Relaxed structures from a DFT study of interstitial H in amorphous In-Ga-Zn oxide (In:Ga:Zn = 1:2:1)

They can include metastable forms and reference structures, such as a clean host or a free molecule. Learned potentials proposed many of the starting structures, and made any amorphous part.

A periodic cell (Ga36HIn18O99Zn18, charge +1), relaxed in HSE06:
172
Lattice="13.0268 0 0 0 13.0268 0 0 0 13.0268" pbc="T T T"
Ga 3.395 8.254 0.028
O 8.496 12.968 0.092
O 12.855 3.824 0.167
Ga 1.435 2.908 0.356
Ga 10.38 8.088 0.372
O 7.009 2.575 0.608
O 8.127 5.46 0.558
O 4.76 9.297 0.632
O 10.222 9.961 0.621
Ga 8.616 1.61 0.692
O 12.371 8.484 0.678
Ga 12.001 10.355 0.66
Ga 11.3 3.156 0.964
Zn 8.803 11.277 1.006
O 0.323 11.65 0.956
Ga 0.047 0.481 1.147
Ga 1.456 5.97 1.152
O 1.703 1.363 1.327
O 2.281 4.325 1.38
O 4.284 2.425 1.485
O 2.925 7.107 1.482
O 7.364 9.953 1.641
O 11.763 1.625 1.849
H 3.348 10.989 1.843
Ga 9.151 5.621 2.031
O 9.688 7.434 2.042
O 10.628 4.516 2.108
Zn 5.668 9.024 2.345
In 3.397 0.638 2.419
Ga 3.787 4.037 2.392
O 5.527 4.597 2.418
O 8.511 1.721 2.547
O 0.244 6.227 2.456
O 2.966 11.566 2.515
In 6.399 2.291 2.612
Ga 8.38 8.679 2.648
O 6.91 7.563 2.695
Zn 12.67 8.132 2.712
O 11.998 10.107 2.704
O 9.682 11.985 2.694
O 5.491 0.322 2.848
In 0.837 11.073 3.036
Ga 2.707 7.856 3.138
O 1.341 9.039 3.173
Ga 6.465 5.906 3.298
O 0.387 0.061 3.461
O 4.169 8.856 3.475
O 8.181 5.212 3.635
In 11.841 5.238 3.632
Ga 10.543 10.675 3.629
Ga 9.177 0.425 3.659
Zn 12.096 1.532 3.735
O 9.183 9.495 4.093
O 3.201 3.926 4.181
O 12.517 3.392 4.276
O 3.161 0.91 4.411
Ga 5.952 12.561 4.448
O 6.065 2.647 4.629
O 2.389 6.796 4.604
O 12.075 7.119 4.573
O 10.647 0.715 4.731
O 7.714 0.129 4.753
O 5.544 6.322 4.788
In 3.409 10.224 4.752
Zn 1.356 3.75 4.907
O 5.388 10.884 4.869
Zn 4.224 2.347 5.15
Zn 3.795 5.549 5.135
O 1.622 11.12 5.085
In 1.433 0.22 5.359
Ga 8.619 4.607 5.395
O 11.21 10.937 5.358
O 10.444 5.03 5.481
Ga 0.74 6.998 5.454
O 8.583 2.823 5.735
Ga 7.142 1.623 5.822
O 1.095 2.198 6.029
O 5.595 0.388 6.096
Zn 11.747 3.508 6.113
O 0.663 5.236 6.077
Zn 10.848 6.911 6.12
In 9.554 10.132 6.345
Ga 11.174 12.952 6.336
Ga 6.121 6.454 6.516
O 0.608 8.457 6.49
O 3.727 9.124 6.52
In 5.891 9.891 6.671
In 0.134 10.446 6.663
O 12.941 12.552 6.737
O 7.588 5.39 6.769
O 9.533 8.17 6.836
O 7.686 10.859 6.918
O 4.418 5.747 7.036
O 11.191 1.733 7.14
O 4.022 2.386 7.12
O 2.643 0.19 7.35
Zn 3.275 7.314 7.378
O 6.277 8.018 7.435
O 9.956 12.076 7.423
Ga 4.447 0.542 7.475
Ga 2.142 2.159 7.517
Zn 9.328 2.297 7.475
O 7.709 1.122 7.642
Ga 8.207 12.366 7.898
O 12.272 3.951 8.002
Ga 0.819 5.024 8.033
O 11.422 6.762 8.104
O 2.244 3.848 8.235
O 1.609 6.694 8.183
O 11.876 9.704 8.193
Ga 3.32 9.863 8.247
Zn 4.306 4.179 8.284
O 1.692 10.608 8.268
O 4.884 10.852 8.256
Zn 13.024 8.047 8.428
Ga 12.279 2.163 8.609
Ga 9.935 7.843 8.604
O 9.264 3.709 8.742
O 0.978 1.631 8.937
O 6.05 3.513 8.935
Zn 10.767 5.053 8.851
In 7.549 4.972 9
In 1.442 12.549 8.986
O 3.67 8.267 9.141
O 4.939 0.419 9.222
Zn 5.648 7.973 9.377
O 9.006 6.502 9.477
O 7.685 12.068 9.619
In 6.501 1.708 9.757
O 9.745 9.285 9.762
Zn 6.058 11.04 9.772
O 12.688 12.28 9.874
O 3.581 5.054 10.03
In 11.435 10.624 9.985
O 11.28 1.827 10.085
O 0.741 5.025 10.113
O 6.205 6.261 10.052
Zn 2.137 3.684 10.283
In 2.225 6.793 10.25
O 0.454 7.934 10.373
O 6.582 9.223 10.561
O 8.216 1.375 10.795
In 9.629 2.915 10.776
O 10.79 4.676 10.776
O 2.467 12.382 10.874
Ga 4.199 12.969 10.948
Ga 8.406 9.237 11
O 10.386 12.192 11.04
Ga 11.82 0.357 11.065
Ga 4.875 5.677 11.134
O 7.983 4.317 11.18
Ga 8.581 12.551 11.264
O 5.226 11.581 11.478
O 5.041 1.473 11.559
In 9.209 6.033 11.582
In 12.482 5.382 11.709
O 3.814 7.092 11.72
O 12.594 10.236 11.796
O 2.615 2.916 11.985
O 8.107 10.784 11.984
Zn 1.368 11.195 11.985
Ga 0.419 8.449 12.134
O 8.813 7.98 12.246
O 12.821 0.927 12.422
O 5.285 4.392 12.412
O 1.036 6.546 12.506
Ga 4.369 2.763 12.617
O 10.966 6.519 12.61
O 2.013 9.355 12.556
In 6.227 10.189 12.611
Ga 7.098 4.188 12.808
O 9.891 2.683 12.922

A periodic cell (Ga36HIn18O99Zn18, charge +1), relaxed in r2SCAN:
172
Lattice="13.0268 0 0 0 13.0268 0 0 0 13.0268" pbc="T T T"
O 12.867 3.78 0.132
Ga 3.412 8.198 0.052
O 8.471 12.956 0.129
Ga 1.483 2.951 0.419
Ga 10.381 8.103 0.379
O 7.016 2.574 0.625
O 8.125 5.468 0.568
O 4.874 9.097 0.615
O 10.229 9.984 0.612
Ga 8.618 1.605 0.72
O 12.38 8.487 0.688
Ga 12.016 10.361 0.666
O 0.377 11.639 0.915
Ga 11.303 3.179 0.962
Zn 8.789 11.268 1.039
Ga 1.454 5.983 1.186
O 1.75 1.334 1.272
Ga 0.133 0.432 1.383
O 2.284 4.332 1.433
O 4.282 2.392 1.521
O 2.94 7.078 1.52
O 7.384 9.961 1.688
O 11.78 1.612 1.792
Ga 9.151 5.633 2.043
O 10.62 4.505 2.109
O 9.713 7.443 2.06
Ga 3.798 4.001 2.434
O 5.55 4.563 2.439
Zn 5.689 9.036 2.382
In 3.449 0.502 2.452
O 0.208 6.211 2.457
O 8.54 1.745 2.578
In 6.41 2.331 2.651
O 6.947 7.555 2.738
Zn 12.663 8.122 2.727
Ga 8.4 8.688 2.686
O 12.041 10.126 2.702
O 2.995 11.525 2.723
O 9.718 12.009 2.698
O 5.563 0.343 2.892
In 0.955 11.014 2.997
Ga 2.761 7.824 3.199
O 1.349 8.957 3.224
Ga 6.476 5.898 3.315
O 0.316 0.05 3.359
O 8.193 5.183 3.645
O 4.249 8.761 3.555
Ga 10.593 10.704 3.641
Ga 9.196 0.436 3.685
Zn 12.046 1.555 3.726
In 11.823 5.232 3.66
O 9.232 9.516 4.116
O 3.2 3.909 4.215
O 12.521 3.368 4.263
O 3.09 1.001 4.409
Ga 6.046 12.534 4.453
O 2.393 6.738 4.644
O 12.056 7.138 4.577
In 3.458 10.373 4.553
O 6.073 2.671 4.692
O 7.774 0.128 4.821
O 10.663 0.727 4.764
O 5.541 6.273 4.805
O 5.505 10.84 4.778
Zn 1.362 3.716 4.919
O 1.575 11.111 5.121
Zn 4.234 2.326 5.182
Zn 3.801 5.5 5.181
In 1.403 0.206 5.337
Ga 8.626 4.588 5.411
Ga 0.73 6.982 5.447
O 11.224 10.968 5.386
O 10.457 5.012 5.496
O 8.604 2.801 5.753
Ga 7.133 1.626 5.864
O 5.596 0.341 6.101
O 1.033 2.184 6.07
Zn 11.786 3.491 6.128
O 0.605 5.207 6.066
Zn 10.844 6.907 6.124
O 3.701 9.188 6.429
In 9.55 10.126 6.356
Ga 11.172 12.942 6.377
Ga 6.119 6.439 6.531
O 0.612 8.429 6.507
In 5.856 9.869 6.617
In 0.13 10.43 6.634
O 7.594 5.376 6.784
O 9.504 8.143 6.824
O 12.942 12.562 6.782
O 7.665 10.832 6.959
O 4.032 2.328 7.147
O 4.412 5.748 7.07
O 11.189 1.716 7.189
O 2.614 0.152 7.335
Zn 3.251 7.358 7.286
O 6.269 8.013 7.435
Ga 4.431 0.438 7.482
Ga 2.152 2.13 7.522
Zn 9.336 2.286 7.494
O 9.934 12.075 7.462
O 7.687 1.127 7.683
Ga 8.173 12.351 7.917
O 12.264 3.944 8.024
Ga 0.818 5.013 8.025
O 11.414 6.749 8.104
O 2.245 3.838 8.204
O 1.624 6.68 8.157
O 11.84 9.667 8.162
Ga 3.296 9.888 8.162
O 4.833 10.946 8.168
Zn 4.305 4.145 8.281
O 1.641 10.565 8.321
Zn 13.021 8.027 8.416
Ga 12.298 2.164 8.636
Ga 9.92 7.837 8.595
O 9.261 3.702 8.752
Zn 10.754 5.051 8.848
O 1 1.633 8.995
O 6.039 3.486 8.952
In 7.531 4.962 9.007
In 1.395 12.526 8.964
O 3.662 8.292 9.078
O 4.842 0.429 9.261
Zn 5.615 7.957 9.359
O 8.991 6.503 9.48
O 7.578 12.125 9.641
In 6.493 1.647 9.741
Zn 5.976 11.027 9.729
O 9.714 9.291 9.75
O 12.588 12.293 9.78
O 3.587 5.015 10.02
In 11.439 10.56 9.984
O 11.309 1.872 10.149
O 0.757 5.007 10.102
O 6.198 6.264 10.064
In 2.243 6.791 10.214
Zn 2.146 3.658 10.279
O 0.413 7.885 10.369
O 6.559 9.232 10.506
O 8.212 1.371 10.829
In 9.601 2.932 10.791
O 10.781 4.686 10.78
Ga 11.711 0.309 10.986
Ga 8.37 9.236 10.988
O 2.329 12.489 10.976
Ga 4.126 12.967 10.986
Ga 4.87 5.644 11.135
O 10.33 12.147 11.078
O 7.963 4.323 11.193
Ga 8.52 12.548 11.296
O 5.07 11.482 11.429
O 5.056 1.404 11.629
In 9.196 6.048 11.592
In 12.49 5.391 11.694
O 3.801 7.065 11.698
O 12.618 10.227 11.783
H 0.769 0.618 11.956
O 2.618 2.892 11.998
O 8.062 10.783 11.988
Ga 0.415 8.413 12.134
Zn 1.449 11.111 12.066
O 8.798 8.002 12.258
O 12.917 0.768 12.355
O 5.271 4.37 12.433
O 1.046 6.53 12.524
O 10.966 6.525 12.624
O 2.031 9.295 12.553
In 6.179 10.174 12.59
Ga 4.38 2.722 12.654
Ga 7.087 4.19 12.829
O 9.913 2.645 12.92

A periodic cell (Ga36HIn18O99Zn18, charge +1), relaxed in HSE06:
172
Lattice="13.0268 0 0 0 13.0268 0 0 0 13.0268" pbc="T T T"
Ga 3.413 8.19 0.049
O 12.864 3.773 0.139
O 8.481 12.955 0.108
Ga 1.484 2.957 0.434
Ga 10.38 8.102 0.373
O 7.018 2.576 0.626
O 8.138 5.455 0.568
O 4.883 9.086 0.585
O 10.239 9.978 0.605
Ga 8.612 1.597 0.711
O 12.381 8.483 0.694
Ga 12.023 10.353 0.671
O 0.366 11.646 0.924
Ga 11.299 3.176 0.964
Zn 8.792 11.261 1.026
Ga 1.457 5.984 1.199
O 1.746 1.337 1.276
Ga 0.134 0.433 1.393
O 2.287 4.336 1.443
O 4.276 2.391 1.517
O 2.932 7.09 1.526
O 7.382 9.951 1.673
O 11.787 1.616 1.794
Ga 9.151 5.632 2.045
O 9.703 7.44 2.046
O 10.629 4.514 2.109
Ga 3.802 3.994 2.437
O 5.545 4.564 2.434
Zn 5.677 9.013 2.356
In 3.432 0.499 2.461
O 0.213 6.203 2.47
O 8.521 1.718 2.566
In 6.402 2.305 2.637
O 6.94 7.546 2.729
Zn 12.671 8.121 2.728
Ga 8.389 8.681 2.67
O 12.041 10.133 2.7
O 2.975 11.535 2.734
O 9.699 11.99 2.704
O 5.538 0.339 2.888
In 0.946 11.022 3.005
Ga 2.752 7.84 3.201
O 1.344 8.971 3.221
Ga 6.476 5.89 3.308
O 0.321 0.056 3.366
O 4.234 8.786 3.542
O 8.196 5.193 3.646
Ga 10.586 10.688 3.635
Ga 9.181 0.419 3.678
Zn 12.04 1.557 3.729
In 11.826 5.23 3.66
O 9.223 9.502 4.1
O 3.201 3.914 4.212
O 12.512 3.377 4.272
O 3.083 0.997 4.41
Ga 6.019 12.55 4.459
O 2.391 6.757 4.646
O 12.063 7.116 4.583
In 3.449 10.379 4.556
O 6.069 2.653 4.664
O 7.752 0.133 4.808
O 10.649 0.719 4.751
O 5.552 6.268 4.8
O 5.472 10.867 4.808
Zn 1.359 3.712 4.923
O 1.575 11.113 5.124
Zn 4.231 2.326 5.177
Zn 3.803 5.516 5.163
In 1.408 0.199 5.342
Ga 8.621 4.6 5.414
O 11.203 10.943 5.38
O 10.448 5.02 5.496
Ga 0.732 6.979 5.459
O 8.584 2.818 5.763
Ga 7.133 1.629 5.852
O 5.581 0.37 6.099
O 1.043 2.174 6.061
Zn 11.772 3.507 6.133
O 0.623 5.206 6.078
Zn 10.848 6.913 6.132
In 9.517 10.128 6.321
O 3.698 9.198 6.432
Ga 11.163 12.939 6.361
Ga 6.118 6.442 6.525
O 0.591 8.43 6.507
In 5.845 9.879 6.621
In 0.132 10.43 6.65
O 7.592 5.386 6.788
O 9.526 8.169 6.839
O 12.93 12.553 6.75
O 7.654 10.837 6.936
O 4.015 2.35 7.145
O 4.413 5.751 7.056
O 11.177 1.72 7.178
Zn 3.26 7.36 7.294
O 2.621 0.167 7.358
O 6.257 8.021 7.413
O 9.921 12.072 7.426
Ga 4.431 0.486 7.487
Ga 2.133 2.127 7.528
Zn 9.319 2.288 7.498
O 7.683 1.117 7.669
Ga 8.173 12.349 7.903
O 12.266 3.943 8.029
Ga 0.823 5.008 8.034
O 11.41 6.751 8.115
O 2.232 3.819 8.237
O 1.625 6.675 8.159
O 11.879 9.678 8.199
Ga 3.305 9.885 8.167
O 4.852 10.909 8.196
Zn 4.303 4.156 8.278
O 1.664 10.588 8.31
Zn 13.023 8.025 8.429
Ga 12.279 2.16 8.625
Ga 9.926 7.84 8.604
O 9.258 3.701 8.765
Zn 10.758 5.05 8.869
O 0.969 1.61 8.974
O 6.049 3.493 8.951
In 7.538 4.964 9.011
In 1.407 12.525 8.982
O 3.665 8.287 9.079
O 4.878 0.423 9.254
Zn 5.631 7.961 9.35
O 9.001 6.496 9.484
O 7.619 12.096 9.63
In 6.49 1.672 9.749
Zn 6.003 11.029 9.741
O 9.739 9.276 9.775
O 12.613 12.274 9.804
O 3.591 5.026 10.014
In 11.456 10.552 10.006
O 11.294 1.858 10.138
O 0.753 5.023 10.115
O 6.195 6.258 10.051
In 2.25 6.799 10.204
Zn 2.15 3.687 10.303
O 0.452 7.895 10.382
O 6.573 9.226 10.515
O 8.21 1.369 10.806
In 9.601 2.928 10.795
O 10.787 4.67 10.798
Ga 11.72 0.306 10.978
Ga 8.383 9.233 10.996
O 2.357 12.478 10.971
Ga 4.147 12.966 10.979
Ga 4.872 5.649 11.13
O 10.342 12.146 11.066
O 7.975 4.327 11.199
Ga 8.534 12.541 11.28
O 5.107 11.504 11.443
O 5.041 1.428 11.606
In 9.207 6.045 11.589
In 12.494 5.382 11.706
O 3.787 7.05 11.701
O 12.626 10.216 11.796
H 0.763 0.632 11.963
O 2.615 2.905 12.014
O 8.063 10.778 11.987
Ga 0.425 8.404 12.149
Zn 1.453 11.104 12.069
O 8.8 7.989 12.255
O 12.912 0.763 12.355
O 5.28 4.37 12.42
O 1.031 6.522 12.544
O 10.977 6.549 12.586
O 2.036 9.29 12.562
In 6.187 10.17 12.582
Ga 4.378 2.73 12.655
Ga 7.091 4.191 12.828
O 9.911 2.639 12.925

A periodic cell (Ga36HIn18O99Zn18, charge +1), relaxed in r2SCAN:
172
Lattice="13.0268 0 0 0 13.0268 0 0 0 13.0268" pbc="T T T"
Ga 3.366 8.27 0.035
Ga 1.264 2.658 0.147
O 8.504 12.967 0.115
O 12.836 3.846 0.159
Ga 10.373 8.058 0.404
O 8.097 5.45 0.543
O 7.024 2.566 0.602
Ga 8.63 1.615 0.71
O 12.36 8.443 0.734
O 4.72 9.334 0.655
O 10.185 9.922 0.718
Ga 11.968 10.324 0.701
O 0.268 11.654 0.934
Ga 11.297 3.165 0.969
Zn 8.794 11.28 1.028
Ga 1.464 5.87 1.118
Ga 0.066 0.46 1.339
O 2.287 4.235 1.253
O 1.738 1.329 1.369
O 4.316 2.394 1.464
O 2.916 7.069 1.462
O 7.348 9.957 1.656
H 3.351 10.94 1.839
O 11.725 1.635 1.888
Ga 9.115 5.6 2.028
O 10.598 4.502 2.11
O 9.677 7.403 2.073
Ga 3.737 4.01 2.334
In 3.444 0.61 2.4
O 5.496 4.573 2.417
Zn 5.659 9.021 2.353
O 0.295 6.182 2.468
O 2.984 11.514 2.532
O 8.524 1.746 2.566
In 6.393 2.33 2.611
O 6.904 7.552 2.682
Zn 12.692 8.093 2.722
Ga 8.38 8.675 2.656
O 12.007 10.081 2.739
O 9.704 11.999 2.694
O 5.529 0.314 2.848
In 0.847 11.035 3.017
Ga 2.715 7.787 3.134
O 1.367 9.004 3.203
Ga 6.433 5.896 3.284
O 0.329 0.048 3.408
O 4.184 8.782 3.492
O 8.145 5.177 3.624
In 11.827 5.246 3.614
Ga 10.546 10.678 3.639
Ga 9.182 0.435 3.666
Zn 12.052 1.569 3.776
O 9.179 9.503 4.106
O 3.175 3.906 4.153
O 12.5 3.398 4.288
O 3.165 0.881 4.403
Ga 5.977 12.538 4.443
O 6.057 2.658 4.649
O 2.392 6.773 4.639
O 12.068 7.136 4.553
In 3.396 10.204 4.709
O 7.734 0.117 4.772
O 10.641 0.719 4.763
O 5.523 6.311 4.784
O 5.396 10.856 4.833
Zn 1.344 3.759 4.89
Zn 4.211 2.339 5.129
Zn 3.793 5.499 5.134
O 1.599 11.127 5.075
In 1.424 0.221 5.345
Ga 8.605 4.601 5.385
O 11.222 10.962 5.373
O 10.43 5.048 5.477
Ga 0.729 6.994 5.455
O 8.59 2.812 5.722
Ga 7.134 1.619 5.827
O 1.084 2.2 6.015
O 5.607 0.363 6.092
Zn 11.742 3.554 6.122
O 0.618 5.229 6.074
Zn 10.845 6.928 6.111
In 9.558 10.146 6.366
Ga 11.176 12.96 6.365
Ga 6.11 6.453 6.513
O 0.558 8.451 6.497
O 3.711 9.129 6.512
In 0.126 10.451 6.649
In 5.885 9.886 6.659
O 7.585 5.391 6.763
O 9.527 8.172 6.839
O 12.95 12.571 6.797
O 7.679 10.877 6.921
O 4.407 5.741 7.036
O 4.03 2.383 7.104
O 11.192 1.739 7.162
O 2.652 0.183 7.327
Zn 3.267 7.319 7.351
O 6.276 8.012 7.448
Ga 4.46 0.531 7.47
Ga 2.151 2.161 7.498
Zn 9.331 2.301 7.462
O 9.972 12.083 7.472
O 7.707 1.132 7.657
Ga 8.208 12.376 7.915
O 12.257 3.968 8.007
Ga 0.807 5.043 8.032
O 11.427 6.776 8.099
O 2.24 3.86 8.202
O 1.607 6.712 8.169
O 11.876 9.758 8.224
Ga 3.318 9.868 8.249
Zn 4.299 4.179 8.276
O 1.675 10.594 8.272
O 4.886 10.857 8.26
Zn 13.015 8.072 8.441
Ga 12.29 2.188 8.615
Ga 9.938 7.858 8.612
O 9.268 3.707 8.732
Zn 10.746 5.075 8.836
O 0.984 1.626 8.929
O 6.037 3.526 8.91
In 7.541 4.983 8.991
In 1.458 12.551 8.972
O 3.668 8.264 9.134
O 4.973 0.41 9.211
Zn 5.638 7.979 9.389
O 9.003 6.512 9.475
O 7.739 12.025 9.639
In 6.509 1.733 9.765
O 9.743 9.305 9.767
Zn 6.076 11.046 9.767
O 3.577 5.06 10.026
In 11.431 10.662 10.033
O 11.37 1.839 10.143
O 0.741 5.016 10.091
O 6.214 6.276 10.077
Zn 2.146 3.679 10.247
O 12.902 12.204 10.22
In 2.221 6.809 10.251
O 0.419 7.92 10.373
O 6.578 9.225 10.574
O 8.239 1.359 10.786
In 9.643 2.902 10.766
O 10.775 4.682 10.755
O 2.523 12.361 10.844
Ga 4.231 12.978 10.946
Ga 8.405 9.232 11.008
Ga 4.866 5.687 11.142
O 10.463 12.279 11.104
Ga 11.935 0.431 11.192
O 7.964 4.29 11.161
Ga 8.615 12.552 11.285
O 5.062 1.499 11.546
O 5.301 11.619 11.486
In 9.186 6.022 11.59
In 12.473 5.386 11.689
O 3.82 7.119 11.718
O 12.501 10.141 11.842
O 2.574 2.801 11.895
Zn 1.273 11.196 11.855
O 8.152 10.78 12.004
Ga 0.391 8.416 12.159
O 8.805 7.976 12.266
O 5.249 4.383 12.412
O 1.036 6.54 12.495
O 1.976 9.365 12.536
O 12.954 1.105 12.553
Ga 4.311 2.758 12.605
O 10.949 6.485 12.643
In 6.237 10.192 12.634
Ga 7.069 4.169 12.788
O 9.911 2.662 12.908

A periodic cell (Ga36HIn18O99Zn18, charge +1), relaxed in HSE06:
172
Lattice="13.0268 0 0 0 13.0268 0 0 0 13.0268" pbc="T T T"
Ga 3.373 8.247 0.028
O 8.518 12.968 0.097
Ga 1.26 2.656 0.152
O 12.83 3.837 0.158
Ga 10.37 8.064 0.394
O 7.025 2.57 0.605
O 8.109 5.442 0.55
O 4.752 9.289 0.613
Ga 8.625 1.609 0.703
O 12.359 8.445 0.729
O 10.201 9.928 0.682
Ga 11.981 10.321 0.7
Ga 11.293 3.166 0.973
Zn 8.8 11.275 1.016
O 0.256 11.658 0.958
Ga 1.467 5.87 1.133
Ga 0.068 0.461 1.336
O 2.288 4.239 1.269
O 1.735 1.33 1.37
O 4.311 2.391 1.466
O 2.91 7.077 1.471
O 7.348 9.948 1.639
H 3.316 10.961 1.828
O 11.738 1.643 1.886
Ga 9.118 5.606 2.034
O 10.607 4.517 2.112
O 9.666 7.412 2.057
Ga 3.74 4.007 2.341
Zn 5.647 9.002 2.327
In 3.429 0.612 2.406
O 5.491 4.578 2.413
O 0.291 6.176 2.475
O 2.952 11.538 2.512
O 8.506 1.717 2.555
In 6.384 2.296 2.598
Ga 8.364 8.671 2.645
O 6.895 7.548 2.682
Zn 12.69 8.091 2.718
O 12 10.082 2.734
O 9.687 11.981 2.701
O 5.506 0.302 2.845
In 0.833 11.041 3.028
Ga 2.701 7.814 3.13
O 1.349 9.017 3.194
Ga 6.432 5.89 3.28
O 0.334 0.05 3.421
O 4.158 8.828 3.468
O 8.149 5.194 3.63
In 11.834 5.243 3.62
Ga 10.539 10.663 3.635
Ga 9.167 0.417 3.662
Zn 12.047 1.567 3.776
O 9.166 9.494 4.094
O 3.178 3.915 4.155
O 12.489 3.404 4.302
O 3.16 0.878 4.401
Ga 5.951 12.55 4.451
O 6.053 2.636 4.62
O 2.391 6.801 4.636
O 12.073 7.117 4.562
In 3.392 10.204 4.735
O 7.713 0.117 4.76
O 10.626 0.713 4.753
O 5.532 6.312 4.781
Zn 1.341 3.756 4.896
O 5.371 10.876 4.868
Zn 4.207 2.341 5.126
Zn 3.79 5.523 5.12
O 1.604 11.123 5.074
In 1.429 0.213 5.344
Ga 8.6 4.614 5.391
O 11.202 10.939 5.368
O 10.421 5.054 5.484
Ga 0.732 6.998 5.463
O 8.57 2.829 5.731
Ga 7.134 1.619 5.814
O 1.099 2.186 6.003
O 5.594 0.385 6.092
Zn 11.722 3.56 6.129
O 0.642 5.234 6.082
Zn 10.848 6.933 6.121
In 9.526 10.149 6.333
Ga 11.167 12.956 6.35
Ga 6.108 6.455 6.509
O 0.545 8.456 6.499
O 3.711 9.135 6.522
In 5.879 9.896 6.67
In 0.127 10.452 6.668
O 7.58 5.399 6.771
O 12.939 12.56 6.756
O 9.548 8.197 6.855
O 7.671 10.878 6.913
O 4.408 5.744 7.027
O 4.02 2.397 7.105
O 11.179 1.739 7.159
O 2.659 0.197 7.345
Zn 3.277 7.317 7.369
O 6.266 8.019 7.43
O 9.96 12.077 7.437
Ga 4.462 0.562 7.478
Ga 2.138 2.154 7.499
Zn 9.312 2.305 7.468
O 7.706 1.123 7.638
Ga 8.209 12.376 7.904
O 12.26 3.966 8.009
Ga 0.815 5.036 8.034
O 11.421 6.781 8.112
O 2.228 3.841 8.222
O 1.607 6.705 8.174
Zn 4.302 4.179 8.268
O 11.92 9.771 8.262
Ga 3.327 9.867 8.258
O 1.7 10.618 8.262
O 4.901 10.834 8.283
Zn 13.018 8.069 8.455
Ga 12.273 2.184 8.61
Ga 9.939 7.86 8.622
O 9.268 3.707 8.746
O 0.959 1.606 8.908
O 6.05 3.524 8.921
Zn 10.753 5.075 8.856
In 7.548 4.979 8.999
In 1.471 12.553 8.985
O 3.671 8.264 9.14
O 4.991 0.416 9.211
Zn 5.652 7.98 9.383
O 9.007 6.508 9.48
O 7.761 12.024 9.631
In 6.504 1.744 9.784
O 9.773 9.294 9.791
Zn 6.101 11.045 9.778
O 3.58 5.056 10.015
O 11.364 1.839 10.144
O 0.738 5.026 10.104
O 6.205 6.264 10.059
In 11.455 10.659 10.054
In 2.223 6.802 10.245
O 12.907 12.212 10.209
Zn 2.145 3.695 10.261
O 0.453 7.925 10.387
O 6.598 9.221 10.573
O 8.241 1.364 10.772
In 9.644 2.905 10.775
O 10.78 4.675 10.773
O 2.54 12.357 10.841
Ga 4.248 12.971 10.943
Ga 8.422 9.233 11.013
Ga 4.867 5.677 11.131
O 10.477 12.278 11.093
Ga 11.946 0.433 11.183
O 7.975 4.3 11.173
Ga 8.632 12.553 11.272
O 5.051 1.501 11.544
O 5.309 11.616 11.492
In 9.194 6.024 11.59
In 12.476 5.38 11.702
O 3.802 7.087 11.716
O 12.535 10.146 11.845
Zn 1.307 11.169 11.848
O 2.573 2.813 11.91
O 8.15 10.782 11.995
Ga 0.404 8.407 12.17
O 8.802 7.969 12.262
O 5.258 4.375 12.398
O 1.022 6.531 12.516
O 1.991 9.351 12.546
O 12.955 1.102 12.553
Ga 4.31 2.758 12.611
O 10.956 6.511 12.608
In 6.248 10.184 12.62
Ga 7.073 4.173 12.795
O 9.908 2.66 12.916
